Relaxed structures from a DFT study of an adatom of H on free-standing monolayer GaS

They can include metastable forms and reference structures, such as a clean host or a free molecule. Learned potentials proposed many of the starting structures, and made any amorphous part.

A slab (Ga72HS72, net moment 1 μB), relaxed in r2SCAN+rVV10:
145
Lattice="21.4627 0 0 -10.7314 18.5873 0 0 0 21" pbc="T T F"
S 0.034 2.064 8.185
S 3.585 2.065 8.209
S 7.157 2.064 8.205
S 10.729 2.064 8.205
S 14.3 2.065 8.209
S 17.852 2.065 8.185
S -1.788 5.152 8.237
S 1.796 5.168 8.201
S 5.369 5.165 8.206
S 8.943 5.164 8.206
S 12.517 5.165 8.206
S 16.09 5.168 8.201
S -3.576 8.257 8.203
S -0.001 8.257 8.202
S 3.579 8.264 8.207
S 7.155 8.263 8.206
S 10.731 8.264 8.206
S 14.307 8.264 8.207
S -5.365 11.356 8.207
S -1.789 11.355 8.207
S 1.788 11.356 8.207
S 5.366 11.361 8.206
S 8.943 11.362 8.207
S 12.519 11.361 8.207
S -7.152 14.455 8.207
S -3.576 14.454 8.206
S -0.001 14.454 8.206
S 3.575 14.455 8.207
S 7.154 14.46 8.207
S 10.732 14.46 8.207
S -8.936 17.551 8.202
S -5.363 17.553 8.207
S -1.789 17.553 8.206
S 1.786 17.554 8.207
S 5.359 17.55 8.201
S 8.943 17.561 8.215
Ga 19.674 3.007 9.234
Ga 0 0.009 9.282
Ga 7.156 -0.001 9.28
Ga 10.73 -0.001 9.28
Ga 17.885 0.009 9.282
Ga 1.805 3.109 9.28
Ga 5.373 3.099 9.281
Ga 8.943 3.098 9.28
Ga 12.512 3.099 9.28
Ga 16.081 3.11 9.28
Ga 0.009 6.195 9.282
Ga 3.583 6.2 9.28
Ga 7.156 6.199 9.281
Ga 10.73 6.199 9.28
Ga 14.303 6.2 9.28
Ga 17.877 6.195 9.282
Ga -5.363 9.291 9.28
Ga -1.788 9.289 9.279
Ga 1.786 9.291 9.28
Ga 5.367 9.297 9.281
Ga 8.943 9.297 9.281
Ga 12.518 9.297 9.281
Ga -7.153 12.39 9.281
Ga -3.577 12.389 9.281
Ga 0 12.389 9.281
Ga 3.576 12.39 9.281
Ga 7.154 12.395 9.281
Ga 10.732 12.395 9.281
Ga -8.94 15.491 9.281
Ga -5.364 15.488 9.28
Ga -1.788 15.488 9.28
Ga 1.788 15.488 9.28
Ga 5.363 15.491 9.281
Ga 8.943 15.49 9.281
Ga -7.154 18.583 9.28
Ga 3.577 18.583 9.28
H 19.674 1.525 10.51
Ga -0.001 0.01 11.717
Ga 7.156 -0.001 11.718
Ga 10.73 -0.001 11.718
Ga 17.886 0.01 11.717
Ga 1.805 3.109 11.718
Ga 5.374 3.099 11.717
Ga 8.943 3.099 11.718
Ga 12.512 3.099 11.717
Ga 16.081 3.109 11.718
Ga 0.008 6.194 11.714
Ga 3.583 6.2 11.718
Ga 7.156 6.199 11.718
Ga 10.73 6.199 11.718
Ga 14.303 6.2 11.718
Ga 17.878 6.194 11.714
Ga -5.363 9.291 11.718
Ga -1.788 9.288 11.718
Ga 1.786 9.291 11.718
Ga 5.367 9.297 11.718
Ga 8.943 9.297 11.718
Ga 12.518 9.297 11.718
Ga -7.153 12.39 11.718
Ga -3.577 12.389 11.718
Ga 0 12.389 11.718
Ga 3.576 12.39 11.718
Ga 7.154 12.395 11.719
Ga 10.732 12.395 11.719
Ga -8.94 15.491 11.718
Ga -5.364 15.488 11.718
Ga -1.789 15.487 11.718
Ga 1.788 15.488 11.718
Ga 5.363 15.491 11.719
Ga 8.943 15.49 11.718
Ga -7.154 18.583 11.718
Ga 3.577 18.582 11.718
Ga 19.674 2.999 11.761
S 0.035 2.065 12.815
S 3.586 2.065 12.789
S 7.157 2.064 12.793
S 10.729 2.064 12.793
S 14.3 2.065 12.789
S 17.851 2.064 12.815
S -1.788 5.147 12.755
S 1.795 5.168 12.796
S 5.369 5.165 12.792
S 8.943 5.164 12.792
S 12.517 5.165 12.792
S 16.09 5.168 12.796
S -3.575 8.255 12.794
S -0.001 8.255 12.794
S 3.579 8.263 12.792
S 7.155 8.263 12.793
S 10.731 8.263 12.793
S 14.307 8.264 12.791
S -5.364 11.356 12.792
S -1.788 11.354 12.791
S 1.788 11.356 12.792
S 5.366 11.361 12.793
S 8.943 11.362 12.792
S 12.52 11.361 12.793
S -7.152 14.454 12.792
S -3.576 14.454 12.792
S -0.001 14.454 12.792
S 3.575 14.454 12.792
S 7.154 14.46 12.793
S 10.732 14.46 12.793
S -8.936 17.55 12.797
S -5.363 17.553 12.792
S -1.788 17.553 12.792
S 1.786 17.553 12.792
S 5.359 17.551 12.797
S 8.943 17.562 12.783

A slab (Ga72HS72, net moment 1 μB), relaxed in HSE06:
145
Lattice="21.5908 0 0 -10.7954 18.6982 0 0 0 21" pbc="T T F"
S 0.036 2.075 8.182
S 3.609 2.076 8.21
S 7.2 2.076 8.208
S 10.791 2.076 8.207
S 14.384 2.077 8.207
S 17.957 2.077 8.182
S -1.8 5.186 8.228
S 1.808 5.198 8.198
S 5.402 5.195 8.207
S 8.996 5.195 8.209
S 12.589 5.196 8.206
S 16.183 5.2 8.196
S -3.599 8.309 8.2
S 0 8.308 8.2
S 3.601 8.314 8.208
S 7.198 8.313 8.21
S 10.794 8.314 8.21
S 14.391 8.315 8.208
S -5.398 11.426 8.21
S -1.799 11.424 8.208
S 1.799 11.425 8.208
S 5.399 11.43 8.21
S 8.996 11.43 8.212
S 12.594 11.43 8.212
S -7.195 14.541 8.213
S -3.598 14.541 8.211
S -0.001 14.541 8.21
S 3.597 14.541 8.21
S 7.197 14.546 8.211
S 10.796 14.546 8.213
S -8.99 17.655 8.207
S -5.395 17.657 8.211
S -1.8 17.657 8.21
S 1.796 17.658 8.209
S 5.392 17.656 8.204
S 8.997 17.666 8.217
Ga 19.791 3.028 9.206
Ga -0.002 0.009 9.277
Ga 7.198 -0.001 9.276
Ga 10.794 -0.001 9.275
Ga 17.993 0.011 9.275
Ga 1.818 3.128 9.269
Ga 5.406 3.118 9.274
Ga 8.996 3.117 9.275
Ga 12.586 3.118 9.272
Ga 16.173 3.131 9.268
Ga 0.009 6.232 9.268
Ga 3.604 6.236 9.27
Ga 7.199 6.236 9.275
Ga 10.793 6.236 9.275
Ga 14.387 6.237 9.27
Ga 17.982 6.233 9.268
Ga -5.396 9.347 9.271
Ga -1.799 9.344 9.269
Ga 1.798 9.347 9.271
Ga 5.4 9.353 9.275
Ga 8.996 9.353 9.277
Ga 12.592 9.353 9.276
Ga -7.196 12.465 9.278
Ga -3.598 12.463 9.275
Ga 0 12.463 9.274
Ga 3.598 12.465 9.275
Ga 7.197 12.469 9.277
Ga 10.795 12.469 9.278
Ga -8.994 15.583 9.278
Ga -5.396 15.58 9.277
Ga -1.799 15.58 9.276
Ga 1.799 15.58 9.275
Ga 5.395 15.585 9.276
Ga 8.996 15.584 9.278
Ga -7.196 18.692 9.275
Ga 3.598 18.694 9.273
H 19.79 1.573 10.504
Ga 0 0.007 11.734
Ga 7.198 -0.001 11.737
Ga 10.794 -0.002 11.736
Ga 17.994 0.007 11.731
Ga 1.818 3.127 11.73
Ga 5.406 3.117 11.735
Ga 8.996 3.117 11.736
Ga 12.587 3.118 11.733
Ga 16.174 3.128 11.729
Ga 0.007 6.229 11.723
Ga 3.604 6.236 11.732
Ga 7.199 6.235 11.736
Ga 10.793 6.235 11.736
Ga 14.388 6.237 11.733
Ga 17.983 6.229 11.723
Ga -5.395 9.345 11.734
Ga -1.799 9.343 11.731
Ga 1.796 9.345 11.734
Ga 5.399 9.352 11.737
Ga 8.996 9.352 11.738
Ga 12.593 9.352 11.737
Ga -7.195 12.464 11.739
Ga -3.597 12.462 11.736
Ga 0 12.462 11.735
Ga 3.597 12.464 11.736
Ga 7.197 12.469 11.739
Ga 10.796 12.469 11.74
Ga -8.992 15.583 11.74
Ga -5.396 15.579 11.739
Ga -1.799 15.579 11.738
Ga 1.798 15.58 11.737
Ga 5.395 15.584 11.738
Ga 8.997 15.583 11.739
Ga -7.196 18.693 11.737
Ga 3.599 18.693 11.735
Ga 19.792 3.011 11.776
S 0.036 2.076 12.818
S 3.607 2.078 12.797
S 7.2 2.077 12.803
S 10.793 2.077 12.802
S 14.385 2.078 12.795
S 17.956 2.076 12.816
S -1.8 5.173 12.753
S 1.805 5.198 12.799
S 5.4 5.195 12.8
S 8.996 5.195 12.802
S 12.592 5.195 12.8
S 16.186 5.198 12.8
S -3.596 8.301 12.798
S -0.002 8.302 12.798
S 3.599 8.311 12.799
S 7.197 8.312 12.803
S 10.795 8.312 12.803
S 14.393 8.311 12.799
S -5.395 11.421 12.801
S -1.798 11.42 12.799
S 1.798 11.422 12.8
S 5.398 11.428 12.803
S 8.996 11.429 12.804
S 12.595 11.428 12.804
S -7.194 14.54 12.805
S -3.597 14.539 12.803
S 0 14.539 12.802
S 3.597 14.54 12.802
S 7.197 14.547 12.803
S 10.796 14.546 12.806
S -8.99 17.656 12.807
S -5.395 17.658 12.804
S -1.799 17.657 12.803
S 1.797 17.658 12.801
S 5.392 17.656 12.806
S 8.997 17.668 12.795

A slab (Ga72HS72, charge +1), relaxed in HSE06:
145
Lattice="21.5908 0 0 -10.7954 18.6982 0 0 0 21" pbc="T T F"
S 0.015 2.09 7.664
S 3.612 2.074 7.689
S 7.208 2.073 7.685
S 10.802 2.073 7.685
S 14.398 2.075 7.689
S 17.996 2.09 7.663
S -1.79 5.193 7.688
S 1.812 5.194 7.685
S 5.409 5.189 7.685
S 9.006 5.189 7.685
S 12.602 5.19 7.685
S 16.199 5.194 7.685
S -3.589 8.307 7.687
S 0.01 8.306 7.687
S 3.608 8.305 7.685
S 7.207 8.303 7.685
S 10.805 8.303 7.685
S 14.404 8.305 7.686
S -5.387 11.421 7.688
S -1.79 11.421 7.688
S 1.808 11.421 7.687
S 5.405 11.416 7.685
S 9.006 11.416 7.689
S 12.607 11.416 7.686
S -7.184 14.536 7.69
S -3.588 14.537 7.688
S 0.008 14.537 7.687
S 3.604 14.536 7.688
S 7.194 14.524 7.664
S 10.818 14.523 7.665
S -8.968 17.65 7.665
S -5.382 17.654 7.686
S -1.79 17.653 7.686
S 1.802 17.654 7.685
S 5.389 17.651 7.663
S 9.006 17.654 7.73
Ga 0.049 0.017 8.689
Ga 3.626 -0.001 8.746
Ga 14.386 -0.001 8.745
Ga 17.964 0.017 8.688
Ga -1.79 3.118 8.732
Ga 1.821 3.124 8.745
Ga 16.19 3.124 8.745
Ga 7.201 12.443 8.745
Ga 10.811 12.443 8.746
Ga 9.006 15.532 8.689
Ga -8.981 15.573 8.735
Ga 5.4 15.573 8.733
Ga 7.213 -0.001 8.753
Ga 10.798 -0.001 8.752
Ga 5.418 3.117 8.752
Ga 9.005 3.114 8.752
Ga 12.593 3.118 8.752
Ga -3.593 6.235 8.751
Ga 0.014 6.234 8.751
Ga 3.615 6.231 8.751
Ga 7.209 6.226 8.752
Ga 10.802 6.226 8.753
Ga 14.396 6.231 8.752
Ga -5.389 9.344 8.754
Ga -1.79 9.346 8.753
Ga 1.81 9.343 8.753
Ga 5.408 9.336 8.751
Ga 9.006 9.332 8.752
Ga 12.604 9.336 8.753
Ga -7.184 12.453 8.753
Ga -3.587 12.459 8.754
Ga 0.008 12.459 8.754
Ga 3.605 12.453 8.751
Ga -5.38 15.577 8.753
Ga -1.79 15.577 8.754
Ga 1.8 15.577 8.751
Ga 0.207 0.109 11.139
Ga 17.804 0.109 11.138
Ga 9.006 15.348 11.139
Ga 3.65 0.004 11.213
Ga 7.217 0 11.215
Ga 10.794 0 11.215
Ga 14.361 0.004 11.212
Ga -1.79 3.123 11.195
Ga 1.838 3.143 11.212
Ga 5.422 3.119 11.215
Ga 9.005 3.115 11.215
Ga 12.588 3.12 11.214
Ga 16.173 3.143 11.212
Ga -3.593 6.235 11.212
Ga 0.014 6.235 11.212
Ga 3.618 6.234 11.214
Ga 7.21 6.226 11.215
Ga 10.801 6.226 11.216
Ga 14.393 6.234 11.215
Ga -5.388 9.344 11.217
Ga -1.79 9.346 11.216
Ga 1.809 9.343 11.215
Ga 5.407 9.332 11.214
Ga 9.006 9.327 11.215
Ga 12.605 9.332 11.215
Ga 7.193 12.419 11.212
Ga 10.818 12.419 11.213
Ga -7.183 12.453 11.215
Ga -3.587 12.459 11.216
Ga 0.008 12.459 11.216
Ga 3.604 12.453 11.212
Ga -8.977 15.571 11.197
Ga -5.38 15.576 11.215
Ga -1.79 15.577 11.217
Ga 1.8 15.576 11.213
Ga 5.397 15.571 11.195
S 9.006 17.654 11.988
S 0.018 2.09 12.286
S 3.614 2.076 12.28
S 7.209 2.073 12.285
S 10.802 2.073 12.285
S 14.396 2.077 12.279
S 17.993 2.089 12.286
S -1.79 5.182 12.272
S 1.814 5.198 12.285
S 5.41 5.19 12.284
S 9.005 5.189 12.284
S 12.601 5.191 12.285
S 16.198 5.198 12.285
S -3.588 8.305 12.283
S 0.009 8.304 12.283
S 3.608 8.305 12.284
S 7.206 8.302 12.284
S 10.805 8.302 12.285
S 14.404 8.305 12.285
S -5.388 11.422 12.284
S -1.789 11.421 12.284
S 1.809 11.422 12.283
S 5.401 11.412 12.285
S 9.005 11.414 12.28
S 12.61 11.412 12.287
S -7.194 14.542 12.274
S -3.59 14.537 12.284
S 0.01 14.537 12.283
S 3.614 14.541 12.272
S 7.196 14.521 12.287
S 10.815 14.521 12.288
S -8.967 17.654 12.288
S -5.377 17.654 12.287
S -1.79 17.654 12.285
S 1.798 17.653 12.285
S 5.388 17.654 12.286
H 9.008 17.653 13.337

A slab (Ga72HS72, net moment 1 μB), relaxed in HSE06:
145
Lattice="21.5908 0 0 -10.7954 18.6982 0 0 0 21" pbc="T T F"
S 0 2.108 7.049
S 7.195 2.079 7.048
S 10.796 2.077 7.044
S 14.396 2.079 7.049
S 5.398 5.192 7.048
S 8.996 5.194 7.041
S 12.595 5.194 7.041
S 16.193 5.192 7.049
S -3.598 8.312 7.046
S 3.598 8.312 7.045
S 7.196 8.311 7.044
S 10.795 8.31 7.041
S 14.395 8.311 7.044
S -5.396 11.427 7.045
S 5.396 11.427 7.045
S 8.998 11.428 7.048
S 12.593 11.428 7.048
S -8.971 17.645 7.049
S 8.97 17.645 7.048
S -1.798 17.658 7.045
S 1.798 17.658 7.046
S 3.596 2.076 7.061
S 17.995 2.077 7.061
S -1.801 5.193 7.066
S 1.801 5.192 7.066
S 0 8.308 7.053
S -1.799 11.427 7.051
S 1.799 11.427 7.051
S -7.199 14.542 7.065
S -3.6 14.544 7.052
S 0 14.543 7.051
S 3.6 14.544 7.052
S 7.199 14.542 7.065
S 10.796 14.546 7.061
S -5.398 17.662 7.065
S 5.398 17.662 7.065
Ga 0 0 8.082
Ga 3.6 0.001 8.132
Ga 7.204 0.002 8.117
Ga 10.795 -0.001 8.111
Ga 14.386 0.002 8.117
Ga 17.991 0.002 8.132
Ga -1.801 3.117 8.132
Ga 1.801 3.117 8.132
Ga 5.399 3.117 8.117
Ga 8.997 3.118 8.109
Ga 12.594 3.118 8.109
Ga 16.192 3.117 8.118
Ga 0 6.235 8.126
Ga 3.604 6.238 8.117
Ga 7.199 6.233 8.109
Ga 10.795 6.233 8.106
Ga 14.392 6.233 8.109
Ga 17.987 6.238 8.118
Ga -5.397 9.35 8.111
Ga -1.8 9.349 8.116
Ga 1.8 9.349 8.116
Ga 5.397 9.35 8.111
Ga 8.997 9.348 8.109
Ga 12.594 9.348 8.109
Ga -3.599 12.465 8.116
Ga 0 12.466 8.117
Ga 3.599 12.465 8.116
Ga 7.195 12.458 8.117
Ga 10.795 12.465 8.117
Ga 14.396 12.458 8.117
Ga -8.997 15.581 8.132
Ga -5.396 15.581 8.125
Ga -1.799 15.583 8.116
Ga 1.799 15.583 8.116
Ga 5.396 15.581 8.126
Ga 8.996 15.58 8.131
Ga 3.597 0.025 10.593
Ga 7.206 0 10.576
Ga 10.796 -0.001 10.573
Ga 14.385 0 10.576
Ga 17.993 0.025 10.592
Ga 1.82 3.103 10.593
Ga 5.41 3.123 10.579
Ga 8.999 3.119 10.57
Ga 12.592 3.119 10.571
Ga 16.181 3.123 10.58
Ga 19.771 3.103 10.593
Ga -3.603 6.24 10.577
Ga 0 6.231 10.585
Ga 3.603 6.24 10.576
Ga 7.2 6.234 10.57
Ga 10.795 6.233 10.568
Ga 14.391 6.234 10.571
Ga -5.397 9.35 10.573
Ga -1.799 9.349 10.579
Ga 1.799 9.349 10.578
Ga 5.397 9.35 10.573
Ga 8.997 9.346 10.57
Ga 12.594 9.346 10.571
Ga -7.193 12.458 10.576
Ga -3.599 12.466 10.578
Ga 0 12.466 10.578
Ga 3.599 12.466 10.578
Ga 7.193 12.458 10.576
Ga 10.796 12.452 10.58
Ga -5.399 15.583 10.585
Ga -1.799 15.582 10.578
Ga 1.8 15.582 10.578
Ga 5.399 15.583 10.585
Ga 9.018 15.57 10.592
Ga 12.573 15.571 10.593
S 7.205 2.08 11.641
S 10.795 2.078 11.636
S 14.386 2.08 11.642
S -1.811 5.201 11.638
S 1.811 5.201 11.638
S 5.404 5.199 11.641
S 8.999 5.195 11.636
S 12.592 5.195 11.636
S 16.187 5.199 11.642
S -3.601 8.315 11.644
S 0 8.312 11.646
S 3.601 8.315 11.644
S 7.198 8.31 11.636
S 10.795 8.308 11.636
S 14.393 8.31 11.637
S -5.395 11.422 11.644
S -1.799 11.427 11.643
S 1.799 11.427 11.643
S 5.396 11.422 11.644
S 8.995 11.419 11.641
S 12.596 11.419 11.641
S -7.197 14.529 11.638
S -3.597 14.542 11.645
S 0 14.543 11.643
S 3.597 14.542 11.646
S 7.197 14.53 11.638
S -5.385 17.666 11.638
S -1.794 17.66 11.644
S 1.794 17.66 11.644
S 5.386 17.666 11.638
S 3.615 2.087 11.667
S 17.976 2.087 11.668
S 0 2.22 11.737
S 10.795 14.524 11.667
S -8.872 17.588 11.738
S 8.875 17.59 11.733
Ga 0.001 0.001 12.415
H -10.796 18.695 13.959

A slab (Ga72HS72, net moment 1 μB), relaxed in HSE06:
145
Lattice="21.5908 0 0 -10.7954 18.6982 0 0 0 21" pbc="T T F"
S -0.004 2.095 7.606
S 3.6 2.079 7.631
S 7.197 2.078 7.632
S 10.795 2.078 7.633
S 14.393 2.079 7.632
S 17.996 2.095 7.607
S -1.799 5.202 7.637
S 1.802 5.195 7.636
S 5.398 5.195 7.632
S 8.996 5.194 7.632
S 12.595 5.195 7.633
S 16.191 5.195 7.636
S -3.599 8.313 7.632
S 0.001 8.313 7.632
S 3.597 8.312 7.631
S 7.197 8.311 7.633
S 10.796 8.311 7.632
S 14.395 8.312 7.63
S -5.396 11.426 7.631
S -1.799 11.427 7.638
S 1.798 11.426 7.632
S 5.398 11.425 7.636
S 8.996 11.426 7.631
S 12.594 11.425 7.635
S -7.19 14.54 7.636
S -3.596 14.543 7.631
S -0.002 14.543 7.632
S 3.592 14.54 7.637
S 7.18 14.538 7.606
S 10.812 14.538 7.606
S -8.983 17.648 7.605
S 5.385 17.648 7.607
S -5.396 17.662 7.635
S -1.799 17.658 7.63
S 1.798 17.662 7.636
S 8.997 17.66 7.634
Ga 0.03 0.018 8.645
Ga 17.964 0.017 8.645
Ga 8.996 15.548 8.645
Ga 3.588 0.005 8.698
Ga 7.199 0 8.697
Ga 10.793 0 8.698
Ga 14.404 0.005 8.698
Ga -1.799 3.12 8.685
Ga 1.798 3.105 8.698
Ga 5.399 3.118 8.697
Ga 8.996 3.117 8.697
Ga 12.593 3.118 8.698
Ga 16.194 3.106 8.698
Ga -3.603 6.238 8.699
Ga 0.005 6.238 8.699
Ga 3.599 6.236 8.698
Ga 7.197 6.233 8.697
Ga 10.796 6.233 8.697
Ga 14.393 6.236 8.698
Ga -5.398 9.35 8.698
Ga -1.799 9.347 8.699
Ga 1.8 9.349 8.699
Ga 5.396 9.348 8.698
Ga 8.996 9.347 8.697
Ga 12.597 9.348 8.697
Ga -7.195 12.46 8.698
Ga -3.601 12.467 8.699
Ga 0.002 12.467 8.699
Ga 3.597 12.46 8.699
Ga 7.206 12.473 8.698
Ga 10.787 12.473 8.697
Ga -8.994 15.581 8.683
Ga -5.392 15.584 8.698
Ga -1.799 15.583 8.698
Ga 1.793 15.584 8.699
Ga 5.396 15.581 8.684
Ga 0.195 0.113 11.076
Ga 17.802 0.11 11.077
Ga -1.799 3.121 11.149
Ga 8.997 15.36 11.077
Ga -8.992 15.58 11.147
Ga 5.394 15.579 11.148
Ga 3.61 0.009 11.156
Ga 7.204 0 11.158
Ga 10.789 0 11.159
Ga 14.383 0.009 11.157
Ga 1.812 3.122 11.157
Ga 5.404 3.12 11.16
Ga 8.996 3.117 11.159
Ga 12.589 3.12 11.161
Ga 16.181 3.122 11.157
Ga -3.602 6.239 11.158
Ga 0.004 6.239 11.158
Ga 3.602 6.239 11.159
Ga 7.197 6.233 11.159
Ga 10.795 6.233 11.159
Ga 14.391 6.239 11.159
Ga -5.397 9.349 11.161
Ga -1.799 9.347 11.16
Ga 1.799 9.349 11.161
Ga 5.394 9.343 11.159
Ga 8.996 9.343 11.16
Ga 12.598 9.343 11.158
Ga -7.194 12.46 11.157
Ga -3.6 12.467 11.16
Ga 0.002 12.467 11.16
Ga 3.595 12.459 11.158
Ga 7.198 12.452 11.157
Ga 10.794 12.452 11.156
Ga -5.39 15.583 11.157
Ga -1.799 15.582 11.161
Ga 1.793 15.582 11.158
S 8.996 17.66 12.032
S 0.002 2.097 12.238
S 3.604 2.081 12.229
S 7.199 2.078 12.226
S 10.794 2.078 12.226
S 14.389 2.081 12.229
S 17.991 2.096 12.238
S -1.799 5.195 12.217
S 1.805 5.202 12.226
S 5.399 5.196 12.226
S 8.996 5.194 12.225
S 12.594 5.196 12.226
S 16.188 5.202 12.226
S -3.598 8.312 12.228
S 0 8.312 12.229
S 3.597 8.311 12.23
S 7.196 8.309 12.226
S 10.797 8.309 12.226
S 14.395 8.311 12.229
S -5.397 11.426 12.228
S -1.799 11.427 12.222
S 1.798 11.426 12.229
S 5.394 11.419 12.226
S 8.996 11.421 12.229
S 12.599 11.419 12.225
S -7.196 14.543 12.216
S -3.597 14.543 12.228
S -0.001 14.543 12.228
S 3.598 14.543 12.217
S 7.182 14.533 12.238
S 10.811 14.533 12.237
S -8.979 17.651 12.238
S -5.388 17.66 12.225
S -1.799 17.658 12.229
S 1.791 17.66 12.226
S 5.382 17.652 12.238
H 8.987 17.66 13.395

A slab (Ga72HS72, charge -1), relaxed in HSE06:
145
Lattice="21.5908 0 0 -10.7954 18.6982 0 0 0 21" pbc="T T F"
S 17.998 2.176 7.39
S 5.315 17.606 7.39
S 10.778 2.081 7.534
S 14.389 2.081 7.515
S 12.583 5.207 7.534
S 16.179 5.23 7.528
S 14.383 8.333 7.548
S -1.824 17.658 7.548
S 1.761 17.654 7.528
S 3.578 2.077 7.591
S 7.178 2.08 7.568
S -1.791 5.205 7.566
S 1.79 5.176 7.596
S 5.386 5.195 7.581
S 8.981 5.202 7.557
S -3.599 8.324 7.554
S 0.003 8.311 7.574
S 3.597 8.311 7.588
S 7.19 8.32 7.581
S 10.784 8.326 7.567
S -5.406 11.438 7.57
S -1.802 11.428 7.566
S 1.801 11.424 7.574
S 5.409 11.444 7.596
S 8.987 11.444 7.591
S 12.582 11.45 7.577
S -3.612 14.546 7.57
S -0.012 14.537 7.554
S 3.593 14.531 7.566
S -7.214 14.553 7.592
S -5.424 17.659 7.577
S 8.922 17.702 7.634
S -0.015 2.025 7.681
S 7.235 14.582 7.681
S 10.76 14.586 7.688
S -9.05 17.668 7.687
Ga 10.782 0 8.604
Ga 17.761 0.134 8.616
Ga 5.381 3.113 8.645
Ga 8.992 3.117 8.615
Ga 12.599 3.114 8.585
Ga 16.224 3.115 8.558
Ga 19.733 3.108 8.626
Ga -0.009 6.231 8.647
Ga 7.189 6.237 8.637
Ga 10.792 6.236 8.615
Ga 14.387 6.244 8.604
Ga 17.984 6.235 8.612
Ga -1.802 9.349 8.63
Ga 1.794 9.352 8.645
Ga 8.991 9.365 8.645
Ga 12.59 9.364 8.627
Ga 16.189 9.352 8.622
Ga -3.602 12.468 8.632
Ga -0.001 12.468 8.63
Ga 3.595 12.475 8.647
Ga 14.386 12.474 8.647
Ga -5.409 15.584 8.647
Ga -1.804 15.585 8.622
Ga 1.794 15.588 8.612
Ga 5.375 15.637 8.626
Ga -3.614 18.695 8.627
Ga 3.615 18.673 8.558
Ga 3.583 0.005 8.67
Ga 1.783 3.101 8.684
Ga 3.586 6.228 8.651
Ga 5.395 9.363 8.651
Ga 7.202 12.488 8.684
Ga 10.783 12.476 8.67
Ga -8.996 15.582 8.714
Ga 8.982 15.707 8.78
Ga 10.681 18.647 8.778
Ga 12.609 3.108 11.043
Ga 16.243 3.072 11.023
Ga 7.422 18.572 11.049
Ga 3.663 18.679 11.023
Ga 3.636 0 11.122
Ga 10.807 -0.001 11.063
Ga 1.786 3.095 11.14
Ga 5.391 3.115 11.107
Ga 9.003 3.115 11.076
Ga 19.73 3.089 11.096
Ga -0.013 6.224 11.106
Ga 3.587 6.228 11.113
Ga 7.194 6.234 11.097
Ga 10.8 6.227 11.076
Ga 14.4 6.224 11.063
Ga 17.98 6.223 11.075
Ga -1.801 9.344 11.092
Ga 12.606 9.338 11.087
Ga 16.196 9.339 11.083
Ga 1.794 9.353 11.106
Ga 5.396 9.362 11.113
Ga 8.994 9.355 11.107
Ga 10.814 12.431 11.122
Ga -7.186 12.456 11.11
Ga -3.591 12.461 11.093
Ga 0.004 12.47 11.092
Ga 3.6 12.481 11.106
Ga 7.209 12.487 11.14
Ga -5.384 15.577 11.11
Ga -1.788 15.585 11.084
Ga 1.803 15.598 11.075
Ga 5.392 15.65 11.096
Ga -3.583 18.694 11.087
Ga -8.963 15.563 11.167
Ga 9.008 15.696 11.269
Ga 10.699 18.63 11.268
S 7.207 2.078 12.15
S 10.806 2.081 12.125
S 14.407 2.07 12.073
S 17.967 2.059 12.139
S -1.815 5.193 12.148
S 8.999 5.192 12.147
S 12.597 5.184 12.125
S 16.182 5.183 12.113
S -3.599 8.304 12.148
S 10.8 8.301 12.15
S 14.399 8.296 12.145
S 0.005 14.548 12.148
S 3.592 14.558 12.148
S -1.784 17.662 12.146
S 1.804 17.675 12.112
S 5.403 17.693 12.137
S -0.036 2.084 12.19
S 3.61 2.079 12.197
S 1.79 5.193 12.183
S 5.399 5.196 12.169
S -0.005 8.311 12.166
S 3.594 8.313 12.171
S 7.195 8.308 12.169
S -5.382 11.411 12.158
S -1.794 11.424 12.156
S 1.797 11.431 12.166
S 5.394 11.435 12.183
S 9.001 11.416 12.197
S 12.62 11.392 12.177
S -7.149 14.516 12.202
S -3.577 14.538 12.158
S 10.851 14.463 12.203
S 7.173 14.57 12.191
S -8.901 17.652 12.203
S -5.356 17.655 12.177
S 9.436 17.403 12.843
H 10.425 16.828 13.61
